Relaxed surfaces of MgMoN2 (P63/mmc)

Miller indices refer to the conventional cell with roughly a = 2.9 Å, c = 10.5 Å. A slab's termination, or an adsorbate's site, needn't be the most stable one. Unless it was free, the lattice is the bulk crystal's, which may come from another functional.

A (0001) slab (4 Mg, 4 Mo and 8 N atoms), relaxed in r2SCAN:
16
Lattice="2.8957 0 0 0 5.0154 0 0 0 25.413" pbc="T T F"
Mg 0 4.995 7.453
N 1.448 0.786 8.744
N 0 3.381 8.764
Mo 1.448 2.515 9.929
Mo 0 5.004 10.044
N 1.448 0.842 11.313
N 0 3.33 11.291
Mg 0 0.008 12.741
Mg 1.448 2.499 12.672
N 0 1.666 14.1
N 1.448 4.193 14.122
Mo 1.448 2.52 15.369
Mo 0 5.008 15.484
N 1.448 4.142 16.649
N 0 1.722 16.669
Mg 1.448 2.529 17.96

A (0001) slab (2 Mg, 2 Mo and 4 N atoms), relaxed in r2SCAN with the first 4 atoms held:
8
Lattice="2.8957 0 0 -1.4478 2.5077 0 0 0 24.0113" pbc="T T F"
Mo 0 0 9.998
N 1.448 0.836 11.305
Mg 0 0 12.706
N 0 1.672 14.108
Mg 0 0 7.271
N 1.448 0.836 8.683
Mo 0 0 15.475
N 0 1.672 16.547

A (10-13) slab (20 Mg, 20 Mo and 40 N atoms), relaxed in r2SCAN:
80
Lattice="5.7913 0 0 1.4478 13.1891 0 0 0 24.8787" pbc="T T F"
Mg 7.202 13.18 7.446
N 4.344 10.805 7.871
N 1.442 11.034 7.869
Mo 2.871 9.466 7.995
Mo 5.817 9.465 7.994
N 2.897 4.152 8.21
N 5.8 4.24 8.229
Mg 1.457 5.768 8.221
Mg 4.341 5.755 8.237
N 2.888 7.45 8.447
N 5.802 7.459 8.451
N 1.423 0.88 8.577
N 4.366 0.982 8.587
Mo 2.821 2.422 8.87
Mo 5.85 2.517 8.89
Mg 5.722 11.845 9.203
Mg 2.973 11.878 9.16
Mo 1.449 8.01 9.925
Mo 4.345 8.02 9.904
N 2.889 9.588 9.958
N 5.799 9.592 9.96
N 1.458 2.885 10.344
N 4.341 2.889 10.312
Mg 2.908 4.509 10.442
Mg 5.786 4.537 10.467
N 1.453 6.047 10.588
N 4.343 6.055 10.575
N 1.44 12.459 10.712
N 4.345 12.453 10.711
Mo 1.44 0.81 10.829
Mo 4.347 0.83 10.814
Mg 1.452 10.338 11.361
Mg 4.339 10.315 11.381
Mo 2.9 6.662 12.018
Mo 5.792 6.668 12.021
N 1.451 8.206 12.048
N 4.344 8.209 12.036
N 2.898 1.381 12.254
N 5.785 1.385 12.258
Mg 1.448 3.018 12.439
Mg 4.344 3.018 12.439
N 2.902 4.652 12.621
N 5.789 4.656 12.625
N 2.893 11.019 12.831
N 5.791 11.017 12.843
Mo 1.444 12.564 12.861
Mo 4.343 12.558 12.857
Mg 2.892 8.888 13.517
Mg 5.796 8.911 13.497
Mo 1.456 5.227 14.05
Mo 4.34 5.207 14.064
N 2.903 6.767 14.167
N 5.789 6.773 14.168
N 2.89 13.179 14.291
N 5.792 13.171 14.304
Mg 2.901 1.5 14.412
Mg 5.779 1.528 14.437
N 1.437 3.152 14.534
N 4.346 3.148 14.567
N 1.454 9.638 14.921
N 4.336 9.634 14.918
Mo 2.895 11.216 14.953
Mo 5.79 11.206 14.974
Mg 1.37 7.348 15.719
Mg 4.413 7.38 15.676
Mo 2.837 3.52 15.989
Mo 5.866 3.615 16.009
N 4.321 5.055 16.291
N 1.473 5.157 16.302
N 1.455 11.776 16.431
N 4.333 11.767 16.428
Mg 4.346 0.282 16.641
N 2.887 1.797 16.65
Mg 1.439 0.269 16.657
N 5.79 1.885 16.668
Mo 1.473 9.76 16.883
Mo 4.318 9.761 16.885
N 2.902 8.192 17.009
N 5.79 8.421 17.008
Mg 2.933 6.046 17.433

A (10-13) slab (20 Mg, 20 Mo and 40 N atoms), relaxed in r2SCAN:
80
Lattice="5.7913 0 0 1.4478 13.1891 0 0 0 24.8787" pbc="T T F"
Mg 7.208 13.183 7.417
N 1.44 11.031 7.798
N 4.343 10.848 7.949
Mo 2.918 9.469 8
Mo 5.769 9.469 8
N 2.897 4.145 8.205
N 5.8 4.237 8.228
Mg 1.457 5.765 8.225
Mg 4.341 5.754 8.223
N 2.899 7.445 8.444
N 5.789 7.455 8.447
N 1.421 0.875 8.583
N 4.369 0.973 8.591
Mo 2.824 2.417 8.868
Mo 5.849 2.514 8.888
Mg 2.959 11.891 9.164
Mg 5.726 11.872 9.193
Mo 1.449 8.014 9.916
Mo 4.344 8.01 9.91
N 2.894 9.585 9.958
N 5.792 9.588 9.961
N 1.46 2.885 10.341
N 4.341 2.886 10.31
Mg 2.908 4.508 10.439
Mg 5.786 4.535 10.463
N 1.454 6.049 10.58
N 4.342 6.05 10.578
N 1.441 12.459 10.71
N 4.345 12.457 10.722
Mo 1.44 0.814 10.831
Mo 4.348 0.832 10.819
Mg 1.45 10.338 11.361
Mg 4.339 10.319 11.38
Mo 2.898 6.661 12.017
Mo 5.792 6.665 12.018
N 1.45 8.206 12.042
N 4.344 8.206 12.039
N 2.897 1.384 12.257
N 5.787 1.386 12.26
Mg 1.448 3.018 12.439
Mg 4.344 3.018 12.439
N 2.9 4.651 12.619
N 5.79 4.653 12.621
N 2.893 11.02 12.837
N 5.791 11.02 12.84
Mo 1.445 12.565 12.862
Mo 4.343 12.561 12.861
Mg 2.893 8.888 13.518
Mg 5.795 8.907 13.499
Mo 1.455 5.223 14.047
Mo 4.339 5.205 14.06
N 2.902 6.767 14.169
N 5.79 6.769 14.157
N 2.89 13.177 14.299
N 5.793 13.176 14.301
Mg 2.901 1.502 14.415
Mg 5.779 1.529 14.44
N 1.436 3.152 14.538
N 4.346 3.151 14.569
N 1.449 9.641 14.92
N 4.342 9.638 14.918
Mo 2.895 11.211 14.963
Mo 5.791 11.216 14.969
Mg 1.384 7.335 15.715
Mg 4.409 7.354 15.686
Mo 2.838 3.523 15.991
Mo 5.863 3.62 16.01
N 4.318 5.064 16.287
N 1.475 5.161 16.296
N 1.445 11.781 16.435
N 4.346 11.771 16.432
Mg 1.439 0.272 16.653
Mg 4.346 0.283 16.656
N 2.887 1.8 16.651
N 5.79 1.892 16.673
N 5.792 8.378 16.93
Mo 1.426 9.757 16.879
Mo 4.366 9.757 16.879
N 2.903 8.195 17.08
Mg 2.927 6.043 17.462

A (10-14) slab (12 Mg, 12 Mo and 24 N atoms), relaxed in r2SCAN:
48
Lattice="2.8957 0 0 0 14.7639 0 0 0 24.4582" pbc="T T F"
N 1.448 2.281 7.34
N 0 13.808 7.359
Mg 0 3.827 7.522
Mg 0 11.604 7.474
Mo 1.448 0.46 7.762
Mo 1.448 7.583 7.77
N 0 9.06 7.816
N 1.448 5.518 7.951
N 1.448 11.886 9.072
N 0 0.735 9.262
Mg 1.448 9.724 9.319
Mo 0 5.878 9.477
Mo 0 13.394 9.465
Mg 1.448 2.338 9.562
N 1.448 7.44 9.736
N 0 3.842 9.886
N 0 10.107 10.933
N 1.448 13.734 10.965
Mo 1.448 11.632 11.224
Mg 0 7.937 11.272
Mg 0 0.589 11.361
Mo 1.448 4.261 11.39
N 0 5.783 11.623
N 1.448 2.185 11.741
N 0 12.009 12.717
N 1.448 8.41 12.835
Mo 0 9.933 13.068
Mg 1.448 13.605 13.097
Mo 0 2.561 13.234
Mg 1.448 6.257 13.186
N 0 0.459 13.493
N 1.448 4.086 13.525
N 1.448 10.351 14.572
N 0 6.754 14.722
Mg 0 11.856 14.896
Mo 1.448 0.8 14.993
Mo 1.448 8.315 14.981
Mg 0 4.47 15.139
N 1.448 13.458 15.197
N 0 2.307 15.387
N 0 8.676 16.507
N 1.448 5.133 16.642
Mo 0 6.611 16.688
Mo 0 13.734 16.696
Mg 1.448 10.367 16.936
Mg 1.448 2.59 16.985
N 1.448 0.385 17.099
N 0 11.912 17.118

A (10-12) slab (10 Mg, 10 Mo and 20 N atoms), relaxed in r2SCAN with the first 16 atoms held:
40
Lattice="2.8957 0 0 0 11.9377 0 0 0 25.1998" pbc="T T F"
N 1.448 6.803 10.664
Mo 0 5.266 10.873
Mo 1.448 11.235 10.873
N 0 9.698 11.083
N 0 3.378 11.841
Mg 1.448 1.754 12.011
Mg 0 7.723 12.011
N 0 0.131 12.181
N 0 5.749 12.939
Mo 1.448 4.212 13.149
Mo 0 10.181 13.149
N 1.448 8.644 13.358
N 1.448 2.324 14.117
Mg 0 0.701 14.287
Mg 1.448 6.67 14.287
N 1.448 11.015 14.456
Mg 1.448 3.772 7.36
N 0 5.358 7.416
N 0 2.141 7.633
Mg 0 9.74 7.693
N 0 7.875 8.421
Mo 1.448 6.274 8.534
N 1.448 10.914 8.501
Mo 0 0.6 8.584
N 1.448 4.437 9.588
Mg 0 2.893 9.758
Mg 1.448 8.686 9.782
N 1.448 1.223 9.95
N 1.448 4.689 15.239
Mo 0 3.164 15.415
Mo 1.448 9.153 15.383
N 0 7.598 15.588
N 0 1.192 16.509
N 0 9.948 16.736
Mg 1.448 11.503 16.654
Mg 0 5.503 16.841
N 0 3.555 17.459
Mo 0 8.073 17.509
Mo 1.448 2.199 17.652
N 1.448 6.793 17.838
